Relaxed surfaces of Y4ZrN5 (I4/m)

Miller indices refer to the conventional cell with roughly a = 7.7 Å, c = 4.9 Å. A slab's termination, or an adsorbate's site, needn't be the most stable one. Unless it was free, the lattice is the bulk crystal's, which may come from another functional.

A (112) slab (25 N, 20 Y and 5 Zr atoms), relaxed in r2SCAN:
50
Lattice="5.9014 0 0 0 10.7718 0 0 0 26.7496" pbc="T T F"
Y 3.335 0.886 7.686
N 4.246 9.781 8.284
N 5.01 1.818 8.65
Y 5.096 7.62 8.603
N 0.011 5.49 9.222
Y 0.796 3.291 9.309
Zr 5.875 10.736 9.259
N 0.905 8.646 9.499
N 1.987 1.036 9.598
Y 1.932 6.414 9.948
Y 2.937 9.629 10.268
N 2.96 4.382 10.412
N 3.985 7.46 10.648
Y 3.866 2.218 10.661
Zr 4.857 5.363 11.046
N 4.941 10.758 11.196
N 5.843 3.302 11.487
Y 0.021 8.597 11.699
N 0.966 6.441 12.03
Y 0.977 1.085 12.079
Y 1.956 4.324 12.504
N 2.043 9.729 12.535
N 2.991 2.065 12.915
Y 2.974 7.525 12.985
Zr 3.929 0 13.375
N 3.929 5.386 13.375
Y 4.885 3.247 13.765
N 4.868 8.707 13.835
N 5.816 1.043 14.214
Y 0.002 6.448 14.246
N 0.992 4.331 14.719
Y 0.981 9.687 14.671
Y 1.937 2.175 15.051
N 2.016 7.47 15.262
N 2.918 0.014 15.554
Zr 3.002 5.409 15.703
N 3.874 3.312 16.102
Y 3.993 8.554 16.088
N 4.899 6.39 16.337
Y 4.922 1.143 16.482
Y 0.026 4.358 16.802
N 5.872 9.736 17.151
N 1.052 2.126 17.25
Y 1.161 7.48 17.441
Zr 1.984 0.036 17.49
N 1.947 5.282 17.528
Y 2.763 3.152 18.146
N 2.849 8.953 18.1
N 3.613 0.99 18.466
Y 4.524 9.886 19.063

A (100) slab (15 N, 12 Y and 3 Zr atoms), relaxed in r2SCAN with the first 10 atoms held:
30
Lattice="4.8243 0 0 0 7.6168 0 0 0 25.9602" pbc="T T F"
Y 2.412 6.852 11.458
N 0 6.891 11.553
N 2.412 4.534 12.114
Y 0 4.573 12.208
N 0 2.185 13.012
Y 2.412 2.279 12.973
Zr 0 0 13.737
N 2.412 0 13.737
Y 2.412 5.338 14.502
N 0 5.432 14.463
Y 0 2.879 7.701
N 2.412 2.953 7.871
N 0 0.79 8.422
Y 2.412 0.741 8.488
N 2.412 6.05 9.26
Y 0 6.17 9.265
N 0 3.832 9.777
Zr 2.412 3.866 9.779
N 2.412 1.578 10.641
Y 0 1.552 10.743
Y 0 3 15.211
N 2.412 3.066 15.352
N 0 0.74 16.154
Y 2.412 0.685 16.153
Y 0 6.006 16.744
N 2.412 5.928 16.777
Zr 2.412 3.774 17.325
N 0 3.785 17.455
N 2.412 1.883 18.222
Y 0 1.763 18.278

A (110) slab (15 N, 12 Y and 3 Zr atoms), relaxed in r2SCAN with the first 14 atoms held:
30
Lattice="4.8243 0 0 2.4122 5.3859 0 0 0 30.4709" pbc="T T F"
N 4.824 1.032 12.049
Y 2.412 1.071 11.955
Y 4.824 3.234 13.036
N 2.412 3.328 13.075
Zr 0 0 14.107
N 2.412 0 14.107
N 4.824 2.058 15.139
Y 2.412 2.152 15.178
N 2.412 4.354 16.165
Y 4.824 4.315 16.259
Y 4.824 1.071 17.341
N 2.412 1.032 17.435
Y 2.412 3.234 18.422
N 4.824 3.328 18.461
Y 2.412 3.416 7.673
N 4.824 3.549 7.767
N 2.412 5.285 8.796
Zr 4.824 5.266 8.898
N 2.412 2.084 9.568
Y 4.824 2.092 9.649
N 4.824 4.344 10.781
Y 2.412 4.304 10.932
Zr 4.824 5.361 19.442
N 2.412 5.37 19.49
N 2.412 2.064 20.652
Y 4.824 2.167 20.672
N 4.824 4.447 21.446
Y 2.412 4.351 21.551
Y 2.412 0.905 22.641
N 4.824 0.903 22.613

A (110) slab (15 N, 12 Y and 3 Zr atoms), relaxed in r2SCAN:
30
Lattice="4.8243 0 0 2.4122 5.3859 0 0 0 30.3758" pbc="T T F"
Y 4.824 1.23 7.76
N 2.412 1.101 7.908
Y 2.412 3.176 8.828
N 4.824 3.202 8.805
N 4.824 0.016 9.68
Zr 4.824 5.351 9.686
N 2.412 2.104 10.839
Y 4.824 2.14 10.941
N 4.824 4.35 11.858
Y 2.412 4.312 11.972
Y 2.412 1.055 13.036
N 4.824 1.033 13.108
Y 4.824 3.236 14.133
N 2.412 3.326 14.144
Zr 0 0 15.188
N 2.412 0 15.188
Y 2.412 2.15 16.242
N 4.824 2.06 16.231
Y 4.824 4.331 17.34
N 2.412 4.353 17.267
Y 4.824 1.074 18.404
N 2.412 1.036 18.518
Y 2.412 3.246 19.435
N 4.824 3.282 19.537
Zr 2.412 0.034 20.69
N 2.412 5.37 20.696
Y 4.824 2.21 21.548
N 2.412 2.184 21.571
N 4.824 4.285 22.468
Y 2.412 4.156 22.616
